Relaxed structures from a DFT study of interstitial F at the Frank partial of interstitial type in Si (Fd-3m)

They can include metastable forms and reference structures, such as a clean host or a free molecule. Learned potentials proposed many of the starting structures, and made any amorphous part.

The defect in the dipole's cell (FSi624, charge -1), relaxed in r2SCAN:
625
Lattice="20.0514 -20.3168 -0.0005 20.2121 20.3168 -0.0013 0 0 15.3992" pbc="T T T"
Si 25.35 -12.392 0.02
Si 18.631 -9.756 0.018
Si 14.099 -9.145 0.002
Si 20.883 -9.012 0.038
Si 14.13 -6.755 0.041
Si 27.834 2.93 0.014
Si 25.562 6.775 0.032
Si 18.809 9.021 0.037
Si 25.599 9.167 -0.001
Si 21.06 9.767 0.014
Si 14.345 12.398 0.023
Si 25.367 -10.049 0.057
Si 27.653 -9.521 0.102
Si 27.651 -7.138 0.117
Si 20.91 -6.661 0.076
Si 29.917 -6.562 0.135
Si 23.19 -5.977 0.096
Si 16.361 -5.888 0.065
Si 23.23 -3.602 0.134
Si 16.38 -3.51 0.116
Si 11.806 -2.8 0.118
Si 18.655 -2.735 0.125
Si 21.028 2.747 0.119
Si 23.3 3.528 0.102
Si 16.45 3.609 0.136
Si 23.33 5.906 0.057
Si 16.498 5.984 0.097
Si 9.774 6.564 0.131
Si 18.778 6.67 0.074
Si 12.04 7.145 0.118
Si 12.041 9.526 0.103
Si 14.326 10.056 0.059
Si 29.952 -4.162 0.168
Si 25.519 -2.898 0.15
Si 25.405 -0.478 0.206
Si 18.705 -0.365 0.188
Si 20.976 0.377 0.183
Si 14.165 2.901 0.165
Si 9.755 4.168 0.176
Si 14.177 0.482 0.279
Si 11.919 -0.288 0.424
Si 8.308 -1.339 1.474
F 28.356 0.066 1.503
Si 31.341 1.317 1.511
Si 6.021 -1.138 1.599
Si 33.642 1.138 1.623
Si 35.862 -1.948 1.738
Si 33.752 -1.123 1.654
Si 5.956 1.124 1.656
Si 3.846 1.955 1.741
Si 37.81 1.983 1.739
Si 22.098 18.346 1.733
Si 19.745 -19.146 1.754
Si 17.545 -15.99 1.838
Si 6.407 -4.775 1.839
Si 8.522 -3.635 1.84
Si 31.143 3.63 1.836
Si 33.266 4.78 1.835
Si 22.146 16.003 1.835
Si 19.951 19.159 1.753
Si 24.112 -16.061 1.87
Si 19.742 -15.201 1.856
Si 26.436 -13.251 1.944
Si 13.045 -13.204 1.865
Si 19.739 -12.869 1.898
Si 15.233 -12.226 1.887
Si 21.976 -12.144 1.919
Si 15.25 -9.865 1.924
Si 10.8 -9.562 1.889
Si 17.482 -9.015 1.946
Si 10.871 -7.19 1.885
Si 33.34 -4.738 1.907
Si 35.636 -4.248 1.873
Si 6.357 4.74 1.898
Si 28.826 7.207 1.88
Si 22.21 9.027 1.941
Si 28.899 9.58 1.886
Si 24.442 9.878 1.92
Si 17.718 12.153 1.919
Si 24.455 12.237 1.884
Si 19.954 12.881 1.896
Si 26.64 13.214 1.864
Si 13.259 13.254 1.949
Si 19.95 15.213 1.855
Si 28.738 -10.439 2.03
Si 22 -9.808 1.96
Si 24.279 -9.183 1.984
Si 31.006 -7.495 2.045
Si 24.302 -6.818 2.019
Si 17.508 -6.652 1.986
Si 26.585 -6.2 2.044
Si 12.976 -6.011 1.969
Si 19.77 -5.883 2.005
Si 12.975 -3.581 2.033
Si 19.805 -3.519 2.045
Si 15.229 -2.724 2.047
Si 24.456 2.745 2.033
Si 19.88 3.53 2.042
Si 26.71 3.586 2.014
Si 19.92 5.893 2.001
Si 26.722 6.022 1.957
Si 13.108 6.211 2.046
Si 22.183 6.664 1.98
Si 15.389 6.829 2.019
Si 8.69 7.498 2.041
Si 15.416 9.191 1.985
Si 17.693 9.818 1.959
Si 10.955 10.442 2.031
Si 26.616 -3.787 2.083
Si 22.093 -2.793 2.063
Si 22.124 -0.418 2.114
Si 17.568 0.427 2.12
Si 17.594 2.802 2.063
Si 10.79 3.16 2.135
Si 13.069 3.805 2.081
Si 28.923 -3.227 2.171
Si 15.306 -0.332 2.175
Si 24.389 0.355 2.166
Si 10.88 0.724 2.423
Si 28.987 -0.915 2.902
Si 8.831 -0.067 3.336
Si 5.045 -1.932 3.546
Si 31.002 0.072 3.457
Si 32.633 -1.61 3.615
Si 2.891 -1.161 3.648
Si 7.156 1.596 3.576
Si 34.642 1.942 3.56
Si 20.759 -18.343 3.683
Si 36.85 -1.141 3.669
Si 2.846 1.153 3.665
Si 36.8 1.173 3.651
Si 18.937 18.355 3.681
Si 20.821 -15.999 3.776
Si 23.04 -15.263 3.797
Si 16.443 -15.224 3.767
Si 16.405 -12.9 3.808
Si 23.068 -12.949 3.841
Si 18.623 -12.098 3.826
Si 11.945 -10.222 3.815
Si 9.721 -6.537 3.8
Si 5.201 -4.222 3.754
Si 9.746 -4.151 3.788
Si 32.265 -3.882 3.836
Si 7.441 3.882 3.819
Si 29.944 4.167 3.791
Si 34.481 4.234 3.751
Si 29.974 6.556 3.798
Si 32.096 7.732 3.795
Si 25.601 9.163 3.844
Si 27.753 10.239 3.811
Si 21.069 12.108 3.824
Si 27.811 12.603 3.792
Si 23.284 12.913 3.804
Si 16.626 12.957 3.842
Si 23.244 15.236 3.765
Si 16.656 15.27 3.801
Si 18.872 16.012 3.775
Si 25.35 -12.393 3.87
Si 25.366 -10.05 3.907
Si 18.632 -9.756 3.867
Si 14.098 -9.149 3.852
Si 20.884 -9.012 3.888
Si 14.129 -6.757 3.89
Si 20.911 -6.661 3.927
Si 23.192 -5.977 3.948
Si 16.361 -5.889 3.915
Si 23.333 5.903 3.907
Si 16.498 5.984 3.946
Si 18.778 6.67 3.923
Si 25.567 6.768 3.879
Si 18.809 9.021 3.886
Si 21.06 9.767 3.863
Si 14.326 10.055 3.908
Si 14.346 12.397 3.874
Si 27.652 -9.521 3.951
Si 27.652 -7.138 3.969
Si 29.925 -6.584 3.997
Si 23.232 -3.603 3.987
Si 16.38 -3.511 3.965
Si 25.52 -2.898 4.022
Si 11.806 -2.801 3.967
Si 18.655 -2.736 3.974
Si 18.709 -0.365 4.034
Si 20.982 0.376 4.031
Si 21.033 2.746 3.968
Si 27.894 2.814 3.962
Si 14.165 2.901 4.015
Si 23.307 3.524 3.957
Si 16.451 3.609 3.985
Si 9.754 4.168 4.025
Si 9.774 6.564 3.98
Si 12.039 7.145 3.968
Si 12.041 9.525 3.953
Si 29.957 -4.196 4.07
Si 25.505 -0.485 4.127
Si 14.176 0.482 4.127
Si 11.918 -0.289 4.273
Si 27.742 0.309 4.425
Si 8.306 -1.339 5.323
Si 6.019 -1.137 5.449
Si 31.446 1.373 5.401
Si 5.955 1.124 5.506
Si 33.724 1.148 5.493
Si 19.744 -19.145 5.603
Si 35.889 -1.953 5.613
Si 33.791 -1.114 5.552
Si 3.844 1.954 5.591
Si 37.808 1.983 5.588
Si 22.096 18.348 5.583
Si 19.948 19.159 5.604
Si 24.111 -16.062 5.719
Si 17.543 -15.99 5.687
Si 19.741 -15.202 5.705
Si 13.056 -13.194 5.718
Si 19.738 -12.87 5.747
Si 15.241 -12.22 5.738
Si 10.8 -9.562 5.738
Si 10.87 -7.19 5.734
Si 6.406 -4.775 5.688
Si 35.642 -4.25 5.727
Si 8.521 -3.635 5.689
Si 31.174 3.668 5.696
Si 6.356 4.74 5.747
Si 33.291 4.795 5.691
Si 28.824 7.209 5.732
Si 28.898 9.582 5.736
Si 24.454 12.236 5.731
Si 19.954 12.881 5.745
Si 26.639 13.214 5.712
Si 19.95 15.213 5.704
Si 22.146 16.005 5.683
Si 26.436 -13.251 5.794
Si 21.975 -12.145 5.769
Si 15.253 -9.861 5.774
Si 21.999 -9.81 5.81
Si 24.277 -9.186 5.834
Si 17.485 -9.014 5.795
Si 17.508 -6.651 5.836
Si 12.976 -6.012 5.819
Si 33.346 -4.741 5.761
Si 19.92 5.893 5.85
Si 26.719 6.028 5.809
Si 22.183 6.664 5.828
Si 22.21 9.027 5.79
Si 15.416 9.191 5.835
Si 17.693 9.818 5.808
Si 24.442 9.876 5.766
Si 17.718 12.154 5.769
Si 13.262 13.252 5.802
Si 28.738 -10.439 5.88
Si 31.011 -7.505 5.905
Si 24.3 -6.823 5.87
Si 26.583 -6.207 5.898
Si 19.771 -5.883 5.855
Si 26.619 -3.801 5.938
Si 12.975 -3.582 5.882
Si 19.804 -3.52 5.895
Si 22.09 -2.793 5.914
Si 15.229 -2.725 5.896
Si 24.458 2.737 5.888
Si 17.595 2.802 5.911
Si 19.881 3.53 5.89
Si 26.71 3.595 5.872
Si 13.068 3.805 5.93
Si 13.108 6.211 5.895
Si 15.389 6.829 5.868
Si 8.689 7.498 5.89
Si 10.957 10.436 5.886
Si 28.899 -3.167 6.014
Si 22.112 -0.418 5.966
Si 15.306 -0.332 6.023
Si 24.372 0.345 6.018
Si 17.57 0.427 5.967
Si 10.789 3.16 5.984
Si 10.878 0.723 6.272
Si 28.826 -0.731 6.354
Si 8.83 -0.067 7.185
Si 30.88 0.075 7.224
Si 5.044 -1.931 7.396
Si 32.551 -1.592 7.445
Si 7.154 1.596 7.426
Si 34.678 1.953 7.434
Si 20.757 -18.343 7.534
Si 2.889 -1.162 7.499
Si 36.871 -1.14 7.536
Si 2.844 1.153 7.516
Si 36.826 1.174 7.516
Si 18.952 18.353 7.542
Si 20.82 -15.999 7.625
Si 23.039 -15.263 7.647
Si 16.452 -15.219 7.62
Si 9.72 -6.537 7.649
Si 5.201 -4.222 7.604
Si 9.745 -4.151 7.637
Si 29.943 4.173 7.64
Si 34.494 4.243 7.61
Si 29.974 6.56 7.649
Si 32.097 7.734 7.645
Si 27.809 12.604 7.642
Si 23.243 15.238 7.613
Si 18.875 16.01 7.628
Si 16.41 -12.896 7.66
Si 23.068 -12.949 7.691
Si 25.349 -12.394 7.719
Si 18.627 -12.095 7.677
Si 11.945 -10.221 7.665
Si 18.633 -9.754 7.717
Si 14.098 -9.148 7.702
Si 20.884 -9.011 7.738
Si 14.129 -6.757 7.741
Si 32.257 -3.878 7.679
Si 7.441 3.882 7.669
Si 25.562 6.775 7.729
Si 18.808 9.021 7.735
Si 25.597 9.168 7.694
Si 21.058 9.768 7.711
Si 27.752 10.241 7.661
Si 21.068 12.11 7.673
Si 14.348 12.396 7.727
Si 23.283 12.915 7.651
Si 16.628 12.955 7.695
Si 16.658 15.269 7.654
Si 25.366 -10.05 7.757
Si 27.653 -9.522 7.802
Si 27.653 -7.141 7.819
Si 20.912 -6.66 7.776
Si 29.92 -6.565 7.84
Si 23.191 -5.976 7.797
Si 16.361 -5.89 7.764
Si 23.233 -3.601 7.836
Si 16.379 -3.511 7.814
Si 11.805 -2.801 7.817
Si 18.653 -2.736 7.823
Si 21.03 2.747 7.818
Si 27.885 2.82 7.808
Si 23.304 3.525 7.804
Si 16.448 3.609 7.832
Si 23.331 5.904 7.756
Si 16.497 5.983 7.795
Si 9.774 6.563 7.83
Si 18.776 6.671 7.771
Si 12.04 7.142 7.819
Si 12.042 9.521 7.806
Si 14.327 10.054 7.76
Si 29.945 -4.17 7.895
Si 25.518 -2.892 7.866
Si 18.703 -0.365 7.885
Si 20.974 0.376 7.881
Si 14.163 2.9 7.863
Si 9.754 4.167 7.875
Si 25.506 -0.474 7.971
Si 14.174 0.482 7.974
Si 11.917 -0.289 8.121
Si 27.759 0.308 8.155
Si 8.307 -1.339 9.172
Si 31.392 1.356 9.201
Si 6.02 -1.138 9.299
Si 33.678 1.148 9.319
Si 33.745 -1.114 9.375
Si 5.953 1.124 9.357
Si 3.843 1.954 9.442
Si 22.103 18.345 9.438
Si 19.754 -19.146 9.462
Si 17.549 -15.988 9.54
Si 6.407 -4.773 9.537
Si 8.521 -3.634 9.539
Si 35.854 -1.946 9.451
Si 37.821 1.986 9.451
Si 31.169 3.656 9.539
Si 33.285 4.794 9.541
Si 22.149 16.002 9.535
Si 19.958 19.159 9.462
Si 24.11 -16.062 9.57
Si 19.745 -15.2 9.556
Si 26.436 -13.252 9.644
Si 13.054 -13.195 9.567
Si 19.739 -12.868 9.598
Si 15.24 -12.221 9.588
Si 21.977 -12.144 9.619
Si 15.253 -9.861 9.624
Si 10.8 -9.561 9.589
Si 17.484 -9.014 9.645
Si 10.869 -7.189 9.585
Si 33.339 -4.735 9.606
Si 35.636 -4.247 9.575
Si 6.356 4.739 9.597
Si 28.823 7.214 9.582
Si 22.207 9.03 9.638
Si 28.897 9.585 9.586
Si 24.437 9.887 9.611
Si 17.72 12.152 9.621
Si 24.452 12.244 9.579
Si 19.956 12.88 9.597
Si 26.639 13.216 9.562
Si 13.258 13.256 9.649
Si 19.953 15.212 9.556
Si 28.738 -10.441 9.73
Si 21.999 -9.809 9.66
Si 24.277 -9.185 9.684
Si 31.006 -7.498 9.746
Si 24.3 -6.822 9.718
Si 17.507 -6.651 9.686
Si 26.582 -6.205 9.745
Si 12.976 -6.012 9.669
Si 19.769 -5.883 9.704
Si 12.974 -3.582 9.732
Si 19.802 -3.52 9.744
Si 15.227 -2.725 9.746
Si 24.455 2.741 9.735
Si 19.873 3.532 9.735
Si 26.705 3.609 9.712
Si 19.916 5.895 9.698
Si 26.715 6.039 9.658
Si 13.108 6.21 9.746
Si 22.177 6.668 9.674
Si 15.389 6.828 9.718
Si 8.689 7.497 9.74
Si 15.417 9.19 9.685
Si 17.694 9.817 9.659
Si 10.955 10.44 9.733
Si 26.618 -3.798 9.779
Si 28.896 -3.151 9.843
Si 22.087 -2.792 9.761
Si 22.108 -0.417 9.812
Si 17.56 0.428 9.813
Si 17.589 2.803 9.759
Si 10.79 3.159 9.834
Si 13.069 3.804 9.78
Si 15.3 -0.332 9.872
Si 24.368 0.347 9.859
Si 28.818 -0.708 10.121
Si 10.88 0.723 10.122
Si 8.831 -0.067 11.035
Si 30.86 0.079 11.057
Si 5.05 -1.933 11.248
Si 32.536 -1.587 11.289
Si 7.156 1.596 11.275
Si 34.645 1.946 11.267
Si 20.762 -18.342 11.391
Si 2.897 -1.162 11.351
Si 36.848 -1.141 11.374
Si 2.848 1.153 11.37
Si 36.801 1.174 11.358
Si 18.935 18.354 11.386
Si 20.822 -15.999 11.478
Si 23.04 -15.263 11.498
Si 16.449 -15.221 11.469
Si 16.408 -12.898 11.509
Si 23.068 -12.949 11.541
Si 18.625 -12.096 11.526
Si 11.946 -10.218 11.516
Si 9.721 -6.535 11.5
Si 5.203 -4.223 11.455
Si 9.746 -4.149 11.487
Si 32.251 -3.874 11.526
Si 7.441 3.882 11.519
Si 29.942 4.18 11.481
Si 34.491 4.238 11.456
Si 29.977 6.565 11.496
Si 32.097 7.738 11.494
Si 25.592 9.184 11.538
Si 27.751 10.246 11.511
Si 21.07 12.108 11.524
Si 27.81 12.607 11.492
Si 23.286 12.912 11.505
Si 16.626 12.957 11.543
Si 23.245 15.235 11.466
Si 16.657 15.271 11.5
Si 18.873 16.01 11.476
Si 25.35 -12.394 11.569
Si 25.366 -10.051 11.606
Si 18.632 -9.755 11.567
Si 14.099 -9.147 11.552
Si 20.883 -9.012 11.587
Si 14.129 -6.756 11.591
Si 20.91 -6.661 11.625
Si 23.19 -5.976 11.645
Si 16.36 -5.889 11.614
Si 27.879 2.842 11.644
Si 23.288 3.533 11.642
Si 23.324 5.912 11.602
Si 16.498 5.983 11.646
Si 18.777 6.67 11.623
Si 25.548 6.8 11.564
Si 18.809 9.02 11.586
Si 21.06 9.767 11.563
Si 14.327 10.055 11.608
Si 14.346 12.397 11.573
Si 27.652 -9.523 11.651
Si 27.651 -7.142 11.666
Si 29.917 -6.564 11.683
Si 29.937 -4.168 11.726
Si 23.23 -3.602 11.682
Si 16.378 -3.511 11.664
Si 25.514 -2.893 11.706
Si 11.806 -2.8 11.668
Si 18.652 -2.736 11.672
Si 18.691 -0.365 11.73
Si 20.954 0.378 11.717
Si 21.019 2.749 11.663
Si 14.164 2.9 11.715
Si 16.45 3.609 11.684
Si 9.754 4.167 11.725
Si 9.774 6.563 11.68
Si 12.04 7.144 11.668
Si 12.041 9.525 11.654
Si 25.498 -0.473 11.806
Si 14.176 0.482 11.827
Si 27.75 0.328 11.928
Si 11.919 -0.288 11.972
Si 8.31 -1.339 13.024
Si 31.374 1.351 13.049
Si 6.023 -1.138 13.15
Si 33.734 -1.113 13.219
Si 5.958 1.124 13.207
Si 33.664 1.148 13.169
Si 19.739 -19.146 13.309
Si 35.846 -1.944 13.298
Si 3.849 1.955 13.293
Si 37.801 1.983 13.295
Si 22.099 18.346 13.283
Si 19.953 19.159 13.303
Si 24.112 -16.061 13.42
Si 17.544 -15.99 13.39
Si 19.742 -15.202 13.406
Si 13.053 -13.195 13.416
Si 19.737 -12.87 13.448
Si 15.238 -12.221 13.437
Si 10.8 -9.557 13.439
Si 10.871 -7.187 13.435
Si 6.408 -4.775 13.389
Si 33.341 -4.737 13.447
Si 35.636 -4.246 13.422
Si 8.522 -3.635 13.39
Si 31.17 3.655 13.379
Si 6.358 4.74 13.447
Si 33.285 4.793 13.387
Si 28.823 7.221 13.427
Si 28.899 9.589 13.434
Si 24.455 12.237 13.435
Si 19.955 12.88 13.446
Si 26.64 13.214 13.414
Si 19.951 15.212 13.405
Si 22.147 16.003 13.385
Si 26.437 -13.251 13.494
Si 21.975 -12.146 13.469
Si 15.252 -9.862 13.474
Si 21.997 -9.81 13.509
Si 24.275 -9.187 13.533
Si 17.483 -9.014 13.495
Si 17.507 -6.652 13.535
Si 12.977 -6.01 13.519
Si 26.66 3.668 13.507
Si 26.701 6.076 13.485
Si 22.181 6.666 13.528
Si 22.21 9.028 13.491
Si 15.417 9.191 13.535
Si 17.694 9.818 13.509
Si 24.441 9.878 13.469
Si 17.719 12.153 13.469
Si 13.258 13.255 13.497
Si 28.738 -10.439 13.579
Si 31.004 -7.494 13.593
Si 24.297 -6.825 13.567
Si 26.578 -6.212 13.593
Si 19.768 -5.884 13.554
Si 26.608 -3.807 13.619
Si 12.975 -3.58 13.583
Si 19.801 -3.522 13.594
Si 22.085 -2.795 13.608
Si 15.229 -2.724 13.597
Si 22.073 -0.42 13.645
Si 17.593 2.803 13.612
Si 24.433 2.752 13.57
Si 19.878 3.531 13.59
Si 13.069 3.805 13.63
Si 19.919 5.894 13.551
Si 13.108 6.211 13.596
Si 15.389 6.829 13.569
Si 8.69 7.498 13.59
Si 10.955 10.444 13.582
Si 28.883 -3.168 13.677
Si 15.305 -0.331 13.725
Si 17.568 0.428 13.669
Si 24.314 0.358 13.662
Si 10.79 3.16 13.685
Si 28.824 -0.72 13.88
Si 10.881 0.723 13.973
Si 8.833 -0.067 14.886
Si 30.839 0.063 14.905
Si 5.046 -1.932 15.096
Si 32.528 -1.594 15.134
Si 7.158 1.596 15.126
Si 34.628 1.942 15.122
Si 20.76 -18.342 15.234
Si 2.892 -1.162 15.199
Si 36.857 -1.14 15.215
Si 2.846 1.153 15.215
Si 36.79 1.174 15.211
Si 18.942 18.354 15.231
Si 20.822 -15.999 15.326
Si 23.04 -15.262 15.347
Si 16.444 -15.224 15.32
Si 5.202 -4.222 15.304
Si 9.747 -4.15 15.338
Si 29.949 4.187 15.317
Si 34.483 4.235 15.307
Si 29.978 6.568 15.341
Si 32.097 7.74 15.341
Si 27.812 12.603 15.343
Si 23.244 15.236 15.315
Si 16.654 15.271 15.349
Si 18.872 16.011 15.325
Si 16.405 -12.9 15.359
Si 23.069 -12.948 15.391
Si 18.623 -12.098 15.377
Si 11.947 -10.216 15.364
Si 9.721 -6.536 15.35
Si 32.263 -3.882 15.373
Si 27.531 0.494 15.365
Si 7.442 3.882 15.369
Si 27.753 10.24 15.362
Si 21.069 12.108 15.374
Si 23.285 12.913 15.355
Si 16.626 12.957 15.391
